Relaxed structures from a DFT study of interstitial Cl in amorphous In-Zn oxide (In:Zn = 1:5)

They can include metastable forms and reference structures, such as a clean host or a free molecule. Learned potentials proposed many of the starting structures, and made any amorphous part.

A periodic cell (ClIn12O78Zn60, charge -1), relaxed in r2SCAN:
151
Lattice="12.3083 0 0 0 12.3083 0 0 0 12.3083" pbc="T T T"
O 2.773 4.901 0.15
O 1.634 9.669 0.101
Zn 6.104 0.032 0.24
O 0.483 0.235 0.152
Zn 8.559 11.118 0.208
O 9.62 5.427 0.355
Zn 6.312 2.828 0.672
Zn 9.268 1.903 0.928
O 0.551 6.776 0.992
Zn 11.252 11.709 1.001
O 3.086 1.38 1.096
O 3.446 8.016 1.058
Zn 3.32 9.967 1.236
Zn 3.06 3.285 1.306
O 4.96 3.997 1.318
O 4.983 10.97 1.338
Cl 12.296 3.577 1.63
In 0.397 8.777 1.572
Zn 5.349 7.359 1.714
O 10.505 8.101 1.682
Zn 1.503 0.398 1.792
O 7.954 2.963 1.819
In 2.448 6.24 1.752
Zn 8.366 4.762 1.939
In 11.082 6.008 1.856
O 7.127 6.255 1.888
O 6.001 1.091 2.03
O 10.346 0.793 2.109
O 8.397 10.698 2.13
Zn 6.521 10.386 2.354
O 11.825 10.437 2.386
O 2.597 11.227 2.615
In 4.319 0.172 2.746
O 2.663 4.394 2.875
Zn 9.926 9.562 2.901
O 6.337 8.576 2.953
Zn 11.444 2.061 3.119
O 4.261 6.489 3.135
Zn 8.041 7.4 3.076
Zn 4.688 4.615 3.153
O 9.451 5.666 3.222
Zn 9.057 12.177 3.222
Zn 6.904 2.229 3.32
O 1.485 8.279 3.374
O 0.571 0.818 3.498
O 12.147 5.734 3.797
Zn 2.16 10.025 4.083
Zn 12.026 11.39 4.07
O 8.084 1.07 4.333
O 5.704 3.428 4.273
Zn 1.406 4.602 4.288
O 5.723 11.194 4.332
Zn 3.151 7.322 4.425
O 8.938 8.451 4.427
O 10.169 11.029 4.375
Zn 10.549 4.886 4.597
Zn 5.591 9.143 4.598
Zn 0.388 7.329 4.749
O 3.653 0.848 4.785
O 10.827 2.924 4.754
O 3.633 9.124 4.967
In 1.632 0.971 5.323
O 1.474 3.086 5.446
O 1.194 11.151 5.375
Zn 7.13 12.134 5.447
Zn 9.242 2.113 5.468
O 2.002 6.18 5.477
Zn 4.609 2.387 5.61
Zn 8.528 7.144 5.767
O 11.815 8.636 5.848
Zn 6.325 4.37 5.879
Zn 4.562 11.737 5.853
In 9.842 9.767 5.979
O 10.065 5.909 6.154
Zn 12.126 2.919 6.333
O 7.981 3.379 6.293
O 5.84 1.058 6.495
O 7.206 5.962 6.48
O 5.802 8.635 6.462
O 8.054 10.906 6.626
O 4.464 4.021 6.7
Zn 2.888 5.212 6.919
Zn 3.819 8.885 6.89
Zn 0.559 10.002 6.905
Zn 11.05 7.329 7.109
O 9.269 1.272 7.226
O 0.853 1.236 7.318
O 11.127 10.944 7.285
Zn 5.859 6.958 7.407
O 9.28 8.203 7.398
In 8.971 4.728 7.488
Zn 7.359 1.934 7.62
O 10.977 3.759 7.617
Zn 6.578 10.013 7.551
O 3.759 6.935 7.732
O 4.65 10.975 7.655
Zn 9.395 11.79 7.838
O 2.191 9.398 7.856
O 0.118 6.814 8.251
Zn 5.056 0.512 8.363
O 1.821 4.287 8.381
Zn 12.264 4.895 8.446
Zn 10.363 2.177 8.535
Zn 1.894 7.572 8.459
Zn 12.269 12.179 8.461
Zn 1.883 2.294 8.612
Zn 4.609 3.621 8.668
O 6.532 3.419 8.761
O 3.787 1.828 8.962
O 6.836 0.584 9.107
Zn 3.33 10.372 9.219
O 6.434 6.831 9.264
O 7.221 9.466 9.264
O 9.015 5.613 9.374
In 8.641 7.785 9.38
O 11.549 1.218 9.667
Zn 7.009 5.026 9.745
Zn 4.411 6.824 9.666
O 0.346 10.723 9.661
O 9.447 11.543 9.739
O 8.959 2.777 9.825
Zn 7.516 11.313 9.952
O 4.121 4.934 10.07
O 4.141 8.772 10.207
Zn 10.894 10.269 10.223
Zn 7.051 2.199 10.331
Zn 12.066 7.014 10.293
O 11.986 4.997 10.441
O 1.784 6.988 10.37
O 10.611 8.251 10.351
In 1.955 4.771 10.573
O 3.098 11.692 10.592
Zn 9.716 0.987 10.692
O 1.771 2.559 10.7
In 10.021 4.265 10.984
In 6.146 8.761 11.019
In 3.482 1.34 11.151
Zn 1.297 11.201 11.241
Zn 0.069 1.855 11.383
O 5.53 1.651 11.54
O 8.122 7.911 11.475
Zn 2.726 8.216 11.544
O 6.919 4.408 11.579
O 6.81 10.675 11.683
O 10.584 2.421 11.908
O 8.212 0.709 12.043
Zn 4.877 5.066 11.96
O 5.555 6.979 12.034
Zn 9.838 8.458 12.213
O 10.323 10.436 12.155
Zn 7.514 6.213 12.259

A periodic cell (ClIn12O78Zn60, charge -1), relaxed in HSE06:
151
Lattice="12.3083 0 0 0 12.3083 0 0 0 12.3083" pbc="T T T"
O 2.762 4.897 0.131
O 1.633 9.664 0.111
Zn 6.086 0.024 0.242
O 0.478 0.228 0.153
Zn 8.543 11.117 0.225
O 9.643 5.423 0.35
Zn 6.298 2.823 0.679
Zn 9.261 1.894 0.925
O 0.561 6.779 1.029
Zn 11.252 11.698 1.003
O 3.083 1.378 1.087
O 3.434 8.011 1.065
Zn 3.324 9.966 1.241
Zn 3.049 3.285 1.292
O 4.943 3.994 1.303
O 4.989 10.971 1.357
Cl 12.28 3.59 1.633
In 0.415 8.773 1.587
In 2.459 6.221 1.726
Zn 5.349 7.358 1.722
O 10.52 8.1 1.673
Zn 1.504 0.399 1.788
O 7.949 2.966 1.812
Zn 8.38 4.767 1.908
In 11.086 6.016 1.862
O 7.128 6.253 1.879
O 5.983 1.094 2.042
O 10.343 0.792 2.108
O 8.393 10.697 2.142
Zn 6.518 10.386 2.393
O 11.83 10.427 2.383
O 2.607 11.233 2.618
In 4.309 0.176 2.737
O 2.652 4.394 2.858
Zn 9.933 9.559 2.901
O 6.335 8.569 2.97
Zn 11.443 2.063 3.118
Zn 4.68 4.603 3.136
O 4.244 6.476 3.117
Zn 8.042 7.394 3.072
O 9.454 5.667 3.206
Zn 9.073 12.172 3.232
Zn 6.911 2.228 3.316
O 1.48 8.303 3.39
O 0.57 0.82 3.499
O 12.141 5.736 3.797
Zn 2.176 10.036 4.094
Zn 12.03 11.39 4.062
O 8.089 1.068 4.335
O 5.71 3.436 4.272
Zn 1.406 4.603 4.281
O 5.732 11.188 4.346
Zn 3.138 7.327 4.396
O 8.943 8.449 4.427
O 10.178 11.019 4.38
Zn 10.546 4.891 4.586
Zn 5.591 9.142 4.617
Zn 0.395 7.327 4.748
O 3.649 0.849 4.781
O 10.814 2.923 4.753
O 3.636 9.114 4.974
In 1.634 0.976 5.313
O 1.46 3.075 5.429
O 1.199 11.164 5.372
Zn 9.231 2.118 5.48
O 2.012 6.175 5.467
Zn 7.138 12.136 5.452
Zn 4.621 2.388 5.599
Zn 8.543 7.155 5.783
Zn 6.332 4.371 5.882
O 11.812 8.633 5.85
Zn 4.566 11.747 5.852
In 9.847 9.765 5.979
O 10.075 5.918 6.15
Zn 12.115 2.899 6.324
O 7.989 3.393 6.316
O 5.843 1.058 6.494
O 7.212 5.968 6.471
O 5.801 8.636 6.478
O 8.063 10.899 6.624
O 4.472 4.018 6.703
Zn 2.9 5.217 6.916
Zn 3.815 8.871 6.893
Zn 0.56 10.005 6.891
Zn 11.051 7.341 7.116
O 9.264 1.279 7.237
O 0.855 1.237 7.304
O 11.124 10.944 7.277
Zn 5.874 6.961 7.412
O 9.284 8.21 7.409
In 8.989 4.749 7.472
Zn 7.36 1.939 7.634
O 10.98 3.768 7.608
Zn 6.583 10.015 7.556
O 3.758 6.935 7.737
O 4.651 10.982 7.655
Zn 9.396 11.792 7.833
O 2.189 9.4 7.859
O 0.12 6.812 8.251
Zn 5.064 0.513 8.363
O 1.824 4.286 8.382
Zn 12.27 4.893 8.448
Zn 10.343 2.207 8.541
Zn 1.895 7.579 8.473
Zn 12.247 12.19 8.461
Zn 1.887 2.293 8.604
Zn 4.608 3.614 8.671
O 6.526 3.402 8.778
O 3.785 1.821 8.964
O 6.837 0.572 9.112
Zn 3.344 10.375 9.217
O 6.44 6.819 9.265
O 7.226 9.459 9.268
O 9.018 5.614 9.355
In 8.639 7.779 9.383
O 11.535 1.235 9.657
Zn 7.032 5.009 9.742
Zn 4.424 6.822 9.663
O 0.333 10.74 9.666
O 9.447 11.549 9.734
O 8.958 2.792 9.849
Zn 7.526 11.308 9.968
O 4.115 4.935 10.066
O 4.148 8.773 10.212
Zn 10.886 10.269 10.225
Zn 7.041 2.179 10.336
Zn 12.063 7.004 10.28
O 10.606 8.246 10.345
O 11.985 4.989 10.438
O 1.783 6.982 10.375
In 1.961 4.769 10.559
O 3.094 11.697 10.591
Zn 9.712 0.992 10.691
O 1.777 2.558 10.699
In 10.036 4.259 10.996
In 6.151 8.762 11.009
In 3.473 1.335 11.144
Zn 1.298 11.192 11.242
Zn 0.068 1.844 11.376
O 5.511 1.641 11.545
O 8.122 7.911 11.464
Zn 2.728 8.214 11.547
O 6.909 4.424 11.583
O 6.8 10.664 11.686
O 10.586 2.421 11.913
Zn 4.884 5.067 11.947
O 8.202 0.705 12.04
O 5.544 7.002 12.031
Zn 9.842 8.459 12.206
O 10.303 10.44 12.155
Zn 7.491 6.231 12.255

A periodic cell (In12O78Zn60), relaxed in r2SCAN:
150
Lattice="12.3083 0 0 0 12.3083 0 0 0 12.3083" pbc="T T T"
O 0.487 0.26 0.141
O 11.002 2.914 0.076
O 2.768 4.873 0.106
O 1.627 9.679 0.076
Zn 8.55 11.169 0.225
Zn 5.967 12.292 0.244
O 9.566 5.538 0.37
Zn 6.349 2.831 0.638
Zn 9.443 2.042 0.834
O 3.112 1.337 1.044
O 0.483 6.74 0.961
Zn 11.27 11.7 0.968
O 3.383 7.989 1.065
Zn 3.077 3.235 1.218
Zn 3.285 9.946 1.245
O 4.95 3.951 1.29
O 4.958 10.919 1.339
In 0.4 8.771 1.54
In 2.379 6.185 1.705
Zn 5.277 7.33 1.716
O 10.502 8.165 1.663
Zn 1.531 0.375 1.766
O 7.996 2.947 1.769
In 10.989 6.1 1.858
O 7.072 6.256 1.907
O 6.014 1.035 2.027
Zn 8.3 4.766 1.953
O 10.348 0.797 2.072
O 8.375 10.698 2.124
Zn 6.513 10.35 2.334
O 11.854 10.452 2.361
O 2.599 11.22 2.631
In 4.338 0.131 2.792
O 2.514 4.29 2.768
Zn 9.928 9.591 2.895
O 6.263 8.56 2.955
Zn 4.61 4.534 3.112
O 4.16 6.393 3.087
Zn 7.964 7.422 3.091
O 9.401 5.673 3.235
Zn 9.029 12.194 3.181
Zn 11.332 1.888 3.261
Zn 6.923 2.223 3.268
O 1.441 8.255 3.356
O 0.603 0.856 3.469
O 12.135 5.644 3.686
Zn 12.053 11.373 4.049
Zn 2.141 9.993 4.077
O 5.699 3.412 4.233
O 8.107 1.093 4.328
Zn 1.41 4.549 4.289
O 10.179 11.066 4.343
O 5.688 11.205 4.335
Zn 3.11 7.289 4.387
O 8.924 8.482 4.39
Zn 10.534 4.886 4.577
Zn 5.555 9.16 4.602
Zn 0.356 7.272 4.709
O 3.656 0.861 4.812
O 10.833 2.93 4.756
O 3.603 9.07 4.947
In 1.632 0.968 5.339
O 1.966 6.129 5.442
O 1.202 11.164 5.358
Zn 7.123 12.147 5.413
Zn 9.238 2.12 5.506
O 1.462 3.063 5.474
Zn 4.637 2.396 5.62
Zn 8.561 7.168 5.736
Zn 6.35 4.399 5.798
O 11.817 8.636 5.795
In 9.853 9.789 5.949
Zn 4.561 11.766 5.888
O 10.105 5.935 6.129
O 7.989 3.41 6.279
Zn 12.129 2.91 6.389
O 7.228 5.985 6.427
O 5.872 1.072 6.494
O 5.793 8.651 6.456
O 8.06 10.929 6.59
O 4.518 4.042 6.697
Zn 2.917 5.22 6.907
Zn 3.815 8.87 6.872
Zn 0.562 10.01 6.888
Zn 11.059 7.376 7.11
O 11.153 10.98 7.238
O 9.308 1.345 7.297
O 0.829 1.256 7.36
Zn 5.883 6.964 7.385
O 9.283 8.223 7.382
In 8.971 4.785 7.457
Zn 6.592 10.027 7.528
Zn 7.367 1.953 7.607
O 10.968 3.779 7.634
O 3.77 6.936 7.711
O 4.676 11.002 7.668
O 2.202 9.421 7.833
Zn 9.413 11.822 7.776
O 0.142 6.86 8.227
O 1.825 4.302 8.341
Zn 5.109 0.524 8.383
Zn 12.276 4.946 8.401
Zn 1.923 7.595 8.453
Zn 12.244 12.217 8.496
Zn 1.94 2.319 8.59
Zn 10.347 2.273 8.651
Zn 4.712 3.639 8.662
O 6.64 3.397 8.812
O 3.843 1.859 8.945
O 6.898 0.593 9.108
O 6.468 6.803 9.233
Zn 3.349 10.387 9.196
O 7.185 9.452 9.252
O 9.05 5.612 9.37
In 8.623 7.786 9.368
O 9.449 11.425 9.643
Zn 4.455 6.835 9.65
O 0.347 10.748 9.652
O 11.486 1.22 9.806
Zn 7.077 5.023 9.783
Zn 7.525 11.284 9.91
O 4.151 4.943 10.04
O 9.097 2.754 10.109
O 4.153 8.786 10.189
Zn 10.912 10.218 10.189
Zn 12.102 7.052 10.277
O 10.605 8.235 10.345
Zn 7.166 2.157 10.374
O 12.043 5.045 10.396
O 1.812 7.007 10.352
In 1.985 4.784 10.515
O 3.115 11.702 10.572
Zn 9.775 0.791 10.659
O 1.794 2.562 10.663
In 6.135 8.804 11.035
In 3.51 1.351 11.113
In 10.141 4.352 11.069
Zn 1.311 11.232 11.224
O 5.583 1.619 11.533
Zn 0.091 1.947 11.457
O 8.1 7.952 11.469
Zn 2.749 8.23 11.527
O 6.891 4.455 11.614
O 6.816 10.74 11.671
Zn 4.886 5.069 11.944
O 8.435 0.761 12.026
O 5.529 7.012 12.029
O 10.308 10.466 12.12
Zn 9.815 8.498 12.193
Zn 7.494 6.263 12.278
